Relaxed structures from a DFT study of an O vacancy in a stack of monoclinic HfO2(001) between TaC(001) electrodes

They can include metastable forms and reference structures, such as a clean host or a free molecule. Learned potentials proposed many of the starting structures, and made any amorphous part.

A periodic cell (C65Hf60O119Ta65), relaxed in r2SCAN:
309
Lattice="11.465 0 0 0.1213 11.555 0 0.0955 0.932 28.1631" pbc="T T T"
Ta 11.36 0.487 0.037
C 10.881 2.724 0.016
C 3.837 3.56 0.002
C 1.217 5.375 0.002
Ta 3.374 5.721 0.04
Ta 5.166 8.576 0.029
Ta 9.771 9.392 0.015
C 9.158 0.069 0.062
Ta 4.238 1.348 0.067
Ta 8.783 2.341 0.088
Ta 1.601 3.157 0.086
Ta 6.091 3.951 0.083
Ta 7.946 6.661 0.053
Ta 0.863 7.587 0.06
C 4.86 10.713 0.08
Ta 7.11 11.219 0.087
Ta 10.507 4.99 0.202
Ta 5.625 6.251 2.132
C 11.351 0.496 2.229
Ta 2.079 0.927 2.215
C 4.297 1.369 2.22
Ta 6.535 1.832 2.193
Ta 10.901 2.668 2.247
C 1.659 3.151 2.236
Ta 3.885 3.592 2.237
C 6.074 4.042 2.243
C 10.503 4.947 2.249
C 3.46 5.817 2.209
C 7.867 6.722 2.208
Ta 10.098 7.216 2.248
C 0.841 7.604 2.224
Ta 3.042 8.044 2.212
C 5.263 8.494 2.2
Ta 7.493 8.929 2.16
C 9.683 9.389 2.211
Ta 0.419 9.85 2.23
C 2.635 10.264 2.205
C 7.059 11.155 2.235
Ta 9.291 11.576 2.249
C 8.722 2.275 2.253
Ta 8.241 4.52 2.268
Ta 1.304 5.381 2.261
Ta 4.832 10.708 2.254
C 2.094 0.937 4.442
Ta 4.314 1.375 4.437
C 6.508 1.826 4.445
Ta 1.641 3.16 4.445
C 3.873 3.598 4.445
Ta 6.091 4.06 4.439
C 8.298 4.499 4.448
Ta 3.476 5.831 4.43
C 5.666 6.269 4.43
Ta 7.86 6.726 4.441
C 3.048 8.039 4.417
Ta 5.267 8.486 4.447
C 7.473 8.936 4.439
C 0.429 9.831 4.433
C 4.84 10.711 4.44
Ta 7.05 11.148 4.446
Ta 11.363 0.514 4.457
Ta 8.71 2.278 4.46
C 10.927 2.717 4.493
Ta 10.508 4.936 4.456
C 1.248 5.377 4.464
C 10.089 7.164 4.469
Ta 0.841 7.59 4.47
Ta 9.68 9.378 4.458
Ta 2.629 10.255 4.458
C 9.265 11.613 4.453
C 6.077 4.049 6.65
Ta 8.3 4.505 6.631
Ta 3.065 7.994 6.617
Ta 0.379 9.831 6.631
Ta 4.891 10.703 6.627
C 7.063 11.169 6.642
C 11.361 0.497 6.69
Ta 2.114 0.989 6.667
C 4.298 1.379 6.652
Ta 6.487 1.834 6.697
C 8.718 2.279 6.666
C 1.669 3.161 6.697
Ta 3.846 3.62 6.654
C 10.506 4.947 6.697
Ta 1.262 5.348 6.679
C 3.46 5.818 6.676
Ta 5.676 6.269 6.721
C 7.877 6.715 6.652
Ta 10.05 7.179 6.708
C 0.827 7.597 6.667
C 5.269 8.491 6.659
Ta 7.498 8.95 6.731
C 9.678 9.393 6.656
C 2.636 10.261 6.658
Ta 9.26 11.598 6.661
Ta 10.937 2.719 6.782
Ta 2.626 10.178 8.711
Ta 11.425 0.493 8.84
Ta 4.246 1.291 8.823
Ta 8.722 2.297 8.814
Ta 6.037 3.99 8.808
C 8.284 4.494 8.83
Ta 7.877 6.578 8.823
Ta 0.853 7.604 8.816
C 3.039 8.021 8.84
Ta 5.224 8.563 8.804
Ta 9.751 9.499 8.817
Ta 7.07 11.263 8.797
C 2.145 0.938 8.918
C 6.481 1.847 8.927
Ta 1.69 3.197 8.9
C 3.855 3.597 8.856
Ta 10.523 4.937 8.858
Ta 3.422 5.856 8.877
C 0.455 9.83 8.855
C 4.83 10.693 8.901
C 9.297 11.637 8.9
C 1.246 5.384 8.968
C 5.667 6.242 8.975
C 10.021 7.147 9.005
C 7.503 9.015 8.964
C 10.899 2.716 9.167
O 4.397 1.456 10.939
O 7.818 6.523 10.923
O 0.288 7.715 10.907
O 5.697 8.406 10.95
O 8.399 2.441 10.969
O 3.712 5.688 11.048
O 9.681 9.659 11.01
O 7.077 11.38 11.049
O 0.937 11.668 10.992
Hf 6.404 1.878 11.128
O 1.726 2.964 11.128
O 6.041 4.005 11.127
Hf 5.79 6.03 11.143
Hf 7.55 9.452 11.159
O 10.307 5.055 11.302
O 2.967 8.756 11.287
Hf 10.182 3.014 11.414
Hf 9.8 7.009 11.373
Hf 2.543 1.064 11.638
Hf 10.961 10.852 12.018
Hf 2.692 4.388 12.225
Hf 1.567 7.945 12.315
O 10.284 1.185 12.411
Hf 4.521 9.123 12.422
O 8.443 8.254 12.582
O 3.618 10.939 12.626
O 1.689 6.018 12.779
O 3.261 2.511 13.188
O 5.439 7.23 13.212
O 0.8 9.645 13.185
O 6.409 9.822 13.308
O 1.498 0.659 13.512
O 6.026 1.566 13.529
O 9.232 3.166 13.479
O 11.024 7.322 13.49
O 4.196 4.848 13.641
O 1.071 3.888 13.799
O 8.132 6.089 13.932
O 3.234 8.485 13.911
O 10.163 10.789 13.945
Hf 7.319 7.889 14.199
Hf 9.546 1.269 14.349
Hf 4.927 3.106 14.407
Hf 2.48 10.571 14.374
Hf 0.428 5.738 14.476
Hf 6.276 11.361 14.696
Hf 1.699 2.253 14.771
Hf 4.144 6.657 14.818
Hf 10.848 9.045 14.826
Hf 8.507 4.444 14.865
O 11.189 1.804 15.233
O 6.556 4 15.211
O 4.317 11.082 15.166
O 2.092 6.356 15.307
O 8.902 8.632 15.255
O 8.166 11.772 15.491
O 10.47 4.774 15.699
O 3.581 2.485 15.782
O 5.985 7.03 15.795
O 1.301 9.423 15.77
O 6.616 9.615 16.028
O 8.907 2.577 16.076
O 11.282 7.225 16.127
O 2.094 11.886 16.064
O 4.338 5.003 16.229
O 5.804 1.058 16.427
O 1.314 3.306 16.608
O 3.684 7.873 16.552
O 10.5 10.144 16.615
O 8.221 5.462 16.728
Hf 3.847 0.577 17.014
Hf 10.767 2.919 17.027
Hf 1.697 7.539 17.046
Hf 8.492 9.787 16.971
Hf 6.205 5.215 17.096
Hf 7.545 1.607 17.339
Hf 5.398 8.53 17.398
Hf 0.793 10.833 17.419
Hf 3.047 3.955 17.477
Hf 9.945 6.241 17.454
O 11.234 1.096 17.795
O 8.971 8.006 17.828
O 4.473 10.346 17.8
O 6.685 3.401 17.872
O 2.143 5.763 17.904
O 8.579 11.496 18.254
O 3.908 2.222 18.358
O 10.844 4.551 18.386
O 6.277 6.84 18.442
O 1.715 9.157 18.403
O 2.492 11.696 18.625
O 9.29 2.493 18.662
O 7.064 9.412 18.657
O 4.761 4.763 18.809
O 0.154 7.114 18.753
O 6.481 1.256 19.172
O 4.318 8.209 19.224
O 2.002 3.636 19.311
O 11.27 10.56 19.28
O 8.921 5.936 19.355
Hf 10.151 0.782 19.601
Hf 3.377 10.011 19.623
Hf 5.633 3.071 19.692
Hf 1.079 5.443 19.698
Hf 7.942 7.731 19.685
Hf 2.402 1.77 19.988
Hf 7.114 11.041 20.019
Hf 9.361 4.099 20.051
Hf 4.824 6.451 20.124
Hf 0.19 8.742 20.113
O 0.422 1.54 20.416
O 9.653 8.537 20.395
O 5.115 10.718 20.424
O 2.822 6.108 20.506
O 7.383 3.651 20.566
O 4.232 2.107 20.94
O 8.983 11.3 20.893
O 11.241 4.381 21.005
O 6.708 6.675 21.09
O 2.095 9.022 21.057
O 2.808 11.473 21.197
O 9.628 2.202 21.257
O 7.357 9.188 21.284
O 0.563 6.834 21.386
O 5.154 4.481 21.489
O 4.415 7.593 21.842
O 6.737 12.196 21.87
O 9.02 4.937 21.992
O 11.263 9.737 21.991
Hf 4.723 11.792 22.195
Hf 11.52 2.497 22.268
Hf 2.46 7.188 22.312
Hf 9.21 9.497 22.279
Hf 7.056 4.738 22.386
Hf 8.323 1.446 22.628
Hf 3.615 3.454 22.574
Hf 10.791 5.723 22.72
Hf 1.563 10.531 22.676
O 9.639 7.471 22.8
Hf 6.154 8.15 22.772
O 3.076 5.396 23.084
O 0.653 12.312 23.108
O 5.304 10.081 23.181
O 4.499 1.861 23.482
O 7.249 3.033 23.506
O 9.17 11.302 23.463
O 0.252 4.056 23.573
O 6.937 6.34 23.715
O 2.423 8.831 23.727
O 3.25 11.391 23.697
O 9.961 2.16 23.861
O 7.849 9.005 23.89
O 1.031 6.665 24.054
O 2.707 3.288 24.446
O 4.964 7.919 24.423
O 9.832 5.395 24.621
O 0.59 10.342 24.594
Hf 8.797 7.124 24.652
Hf 4.06 9.765 24.809
Hf 10.707 11.815 24.819
Hf 2.243 5.214 24.99
Hf 3.237 1.449 25.145
Hf 0.689 8.439 25.16
O 10.301 8.176 25.28
Hf 10.623 3.549 25.433
Hf 6.765 2.719 25.905
Hf 5.661 6.677 25.886
Hf 7.614 10.159 25.877
O 7.232 12.168 25.922
O 11.379 1.659 25.998
O 6.197 4.762 25.997
O 3.581 6.314 25.97
O 4.74 2.163 26.101
O 8.754 3.164 26.12
O 0.936 4.342 26.135
O 7.549 7.745 26.104
O 5.581 9.807 26.077
O 9.621 10.653 26.057
O 3.1 11.183 26.079
C 2.2 1.877 28.018
C 6.631 2.738 28.121
C 5.716 7.14 28.062
C 3.159 8.97 28.064
C 7.587 9.912 28.076
C 0.538 10.767 28.092
Ta 2.706 11.207 28.149
C 8.408 5.443 28.155
C 10.18 8.094 28.153

A periodic cell (C65Hf60O119Ta65), relaxed in HSE06:
309
Lattice="11.465 0 0 0.1213 11.555 0 0.0955 0.932 28.1631" pbc="T T T"
C 10.881 2.725 0.027
C 3.83 3.56 0.012
C 8.312 4.513 0.006
C 1.211 5.374 0.015
C 10.078 7.163 0.004
Ta 5.153 8.585 0.045
Ta 9.771 9.391 0.031
Ta 2.606 10.276 0.003
C 9.149 0.069 0.076
Ta 11.353 0.49 0.05
Ta 4.227 1.352 0.082
Ta 8.78 2.342 0.105
Ta 1.589 3.159 0.1
Ta 6.094 3.948 0.099
Ta 3.37 5.718 0.058
Ta 7.946 6.659 0.07
Ta 0.86 7.588 0.08
C 4.852 10.712 0.095
Ta 7.105 11.225 0.1
Ta 10.503 4.99 0.217
Ta 5.612 6.249 2.147
C 11.344 0.497 2.237
Ta 2.068 0.937 2.234
C 4.29 1.369 2.224
Ta 6.538 1.831 2.2
C 1.652 3.152 2.244
Ta 3.881 3.601 2.247
C 3.453 5.817 2.219
C 7.861 6.723 2.216
C 0.837 7.604 2.234
Ta 3.032 8.034 2.221
C 5.257 8.496 2.208
Ta 7.495 8.931 2.18
C 9.679 9.389 2.221
Ta 0.406 9.855 2.236
C 2.629 10.266 2.211
C 7.055 11.155 2.244
C 8.716 2.276 2.261
Ta 10.888 2.666 2.254
C 6.069 4.042 2.25
Ta 8.232 4.525 2.281
C 10.497 4.948 2.257
Ta 1.304 5.373 2.273
Ta 10.099 7.219 2.258
Ta 4.83 10.709 2.269
Ta 9.286 11.57 2.261
C 2.085 0.938 4.442
Ta 4.311 1.369 4.438
C 6.499 1.826 4.446
Ta 1.625 3.161 4.447
C 3.865 3.599 4.446
Ta 6.092 4.055 4.436
C 8.292 4.499 4.449
Ta 3.472 5.838 4.428
C 5.658 6.269 4.429
Ta 7.849 6.723 4.445
C 3.04 8.039 4.419
C 7.469 8.937 4.442
C 0.424 9.834 4.437
C 4.833 10.711 4.441
Ta 11.355 0.515 4.458
Ta 8.708 2.282 4.461
C 10.923 2.717 4.494
Ta 10.496 4.938 4.459
C 1.242 5.376 4.466
C 10.084 7.166 4.472
Ta 0.845 7.593 4.471
Ta 5.248 8.491 4.457
Ta 9.686 9.377 4.462
Ta 2.615 10.248 4.459
Ta 7.046 11.153 4.451
C 9.261 11.614 4.454
Ta 2.116 0.991 6.65
C 4.292 1.38 6.646
Ta 3.831 3.612 6.64
C 6.071 4.049 6.639
Ta 8.302 4.512 6.619
C 7.87 6.714 6.643
Ta 3.058 7.999 6.614
Ta 0.368 9.825 6.632
C 2.629 10.259 6.649
Ta 4.891 10.712 6.615
C 7.056 11.171 6.637
Ta 9.242 11.59 6.649
C 11.354 0.497 6.688
Ta 6.471 1.841 6.689
C 8.711 2.279 6.66
C 1.661 3.162 6.692
C 10.498 4.949 6.689
Ta 1.249 5.348 6.669
C 3.453 5.819 6.671
Ta 5.679 6.26 6.711
Ta 10.036 7.178 6.709
C 0.819 7.596 6.668
C 5.262 8.492 6.66
Ta 7.499 8.947 6.721
C 9.672 9.393 6.654
Ta 10.935 2.727 6.779
Ta 2.61 10.18 8.696
Ta 11.414 0.503 8.828
Ta 4.236 1.29 8.808
Ta 8.71 2.295 8.795
C 3.847 3.597 8.835
Ta 6.041 3.986 8.795
C 8.274 4.491 8.818
Ta 7.847 6.572 8.803
Ta 0.868 7.601 8.811
C 3.029 8.023 8.84
Ta 5.198 8.564 8.792
Ta 9.758 9.513 8.808
Ta 7.067 11.262 8.783
C 2.137 0.939 8.9
C 6.47 1.841 8.906
Ta 1.684 3.206 8.891
Ta 10.501 4.922 8.852
Ta 3.43 5.856 8.864
C 0.45 9.835 8.857
C 4.821 10.694 8.885
C 9.289 11.637 8.888
C 1.241 5.38 8.951
C 5.652 6.243 8.956
C 10.007 7.151 8.989
C 7.497 9.015 8.952
C 10.896 2.712 9.147
O 4.389 1.449 10.921
O 7.804 6.505 10.903
O 0.294 7.697 10.899
O 5.694 8.405 10.94
O 8.386 2.433 10.952
O 3.708 5.665 11.033
O 9.676 9.671 11.001
O 7.066 11.375 11.024
O 0.929 11.691 10.988
Hf 6.393 1.873 11.1
O 1.754 2.971 11.114
O 6.037 4 11.088
Hf 5.78 6.027 11.115
Hf 7.547 9.45 11.141
O 10.298 5.046 11.24
Hf 9.79 7.001 11.291
O 2.976 8.726 11.301
Hf 10.161 3.007 11.398
Hf 2.542 1.068 11.64
Hf 10.962 10.857 12.009
Hf 2.698 4.386 12.239
Hf 1.558 7.943 12.321
O 10.274 1.187 12.404
Hf 4.523 9.115 12.424
O 8.442 8.236 12.55
O 3.615 10.93 12.625
O 1.717 6.028 12.806
O 3.269 2.519 13.192
O 5.443 7.236 13.215
O 0.804 9.658 13.181
O 6.414 9.821 13.309
O 1.516 0.669 13.515
O 6.022 1.571 13.539
O 9.243 3.168 13.476
O 11.072 7.335 13.523
O 4.215 4.848 13.642
O 1.089 3.896 13.804
O 8.144 6.08 13.938
O 3.237 8.491 13.918
O 10.175 10.797 13.938
Hf 7.337 7.874 14.176
Hf 9.561 1.272 14.349
Hf 4.937 3.109 14.416
Hf 2.488 10.572 14.373
Hf 0.452 5.744 14.498
Hf 6.281 11.361 14.701
Hf 1.709 2.257 14.778
Hf 4.155 6.66 14.826
Hf 10.858 9.05 14.83
Hf 8.521 4.441 14.875
O 11.2 1.812 15.239
O 6.57 3.999 15.219
O 8.906 8.641 15.247
O 4.322 11.086 15.171
O 2.112 6.354 15.333
O 8.171 11.791 15.479
O 10.479 4.781 15.707
O 3.586 2.487 15.789
O 5.994 7.04 15.796
O 1.305 9.43 15.774
O 6.627 9.635 16.046
O 8.924 2.579 16.079
O 11.301 7.225 16.145
O 2.105 11.887 16.067
O 4.357 5.001 16.233
O 5.812 1.056 16.43
O 1.325 3.316 16.608
O 3.698 7.876 16.557
O 10.506 10.15 16.612
O 8.233 5.462 16.73
Hf 3.857 0.579 17.015
Hf 10.782 2.923 17.03
Hf 8.503 9.787 16.973
Hf 6.22 5.22 17.099
Hf 1.715 7.542 17.057
Hf 7.552 1.613 17.342
Hf 5.409 8.539 17.404
Hf 0.8 10.837 17.423
Hf 3.058 3.961 17.486
Hf 9.955 6.245 17.465
O 11.245 1.099 17.804
O 8.979 8.009 17.832
O 4.478 10.349 17.812
O 6.69 3.403 17.878
O 2.158 5.767 17.923
O 8.579 11.499 18.252
O 3.911 2.225 18.365
O 10.848 4.553 18.394
O 6.28 6.846 18.445
O 1.718 9.163 18.41
O 2.502 11.696 18.629
O 9.303 2.492 18.665
O 7.077 9.41 18.666
O 4.774 4.764 18.815
O 0.169 7.111 18.765
O 6.491 1.257 19.173
O 4.323 8.21 19.226
O 2.006 3.633 19.309
O 11.27 10.557 19.275
O 8.928 5.937 19.351
Hf 10.159 0.781 19.601
Hf 3.383 10.009 19.627
Hf 5.64 3.068 19.695
Hf 1.089 5.44 19.708
Hf 7.949 7.729 19.688
Hf 2.406 1.769 19.995
Hf 7.115 11.042 20.026
Hf 9.369 4.1 20.056
Hf 4.826 6.454 20.129
Hf 0.193 8.744 20.122
O 0.427 1.531 20.429
O 9.658 8.534 20.408
O 5.12 10.717 20.436
O 2.831 6.102 20.526
O 7.39 3.659 20.566
O 4.234 2.109 20.945
O 8.981 11.312 20.897
O 11.246 4.383 21.013
O 6.706 6.681 21.09
O 2.095 9.024 21.065
O 2.818 11.47 21.203
O 9.639 2.207 21.26
O 7.368 9.187 21.293
O 0.577 6.83 21.396
O 5.162 4.474 21.501
O 4.421 7.593 21.849
O 6.74 12.194 21.873
O 9.028 4.951 21.984
O 11.267 9.748 21.983
Hf 4.728 11.791 22.202
Hf 11.53 2.494 22.275
Hf 2.468 7.187 22.321
Hf 9.217 9.497 22.284
Hf 7.066 4.741 22.382
Hf 8.33 1.447 22.625
Hf 3.61 3.456 22.577
Hf 10.796 5.723 22.73
Hf 1.563 10.536 22.686
O 9.659 7.48 22.82
Hf 6.156 8.156 22.784
O 3.082 5.394 23.104
O 0.661 12.317 23.131
O 5.306 10.082 23.202
O 4.492 1.861 23.485
O 7.262 3.034 23.487
O 9.174 11.303 23.467
O 0.241 4.051 23.581
O 6.943 6.345 23.716
O 2.42 8.836 23.735
O 3.257 11.385 23.706
O 9.962 2.149 23.87
O 7.856 8.999 23.898
O 1.046 6.663 24.066
O 4.968 7.92 24.435
O 2.716 3.289 24.454
O 9.829 5.395 24.619
O 0.57 10.33 24.586
Hf 8.797 7.126 24.658
Hf 4.057 9.763 24.824
Hf 10.701 11.813 24.831
Hf 2.253 5.212 25.008
Hf 3.247 1.45 25.147
Hf 0.683 8.433 25.167
O 10.305 8.153 25.312
Hf 10.62 3.546 25.441
Hf 6.763 2.724 25.946
Hf 5.66 6.685 25.908
Hf 7.609 10.155 25.909
O 11.363 1.658 26.016
O 6.196 4.77 26.022
O 3.587 6.315 25.99
O 7.222 12.163 25.965
O 4.737 2.168 26.118
O 8.753 3.168 26.136
O 0.937 4.339 26.142
O 7.553 7.744 26.121
O 5.576 9.793 26.1
O 9.611 10.652 26.072
O 3.106 11.194 26.088
C 2.193 1.877 28.047
C 6.624 2.74 28.142
C 5.715 7.14 28.084
C 3.157 8.975 28.079
C 7.581 9.911 28.101
C 0.532 10.77 28.104
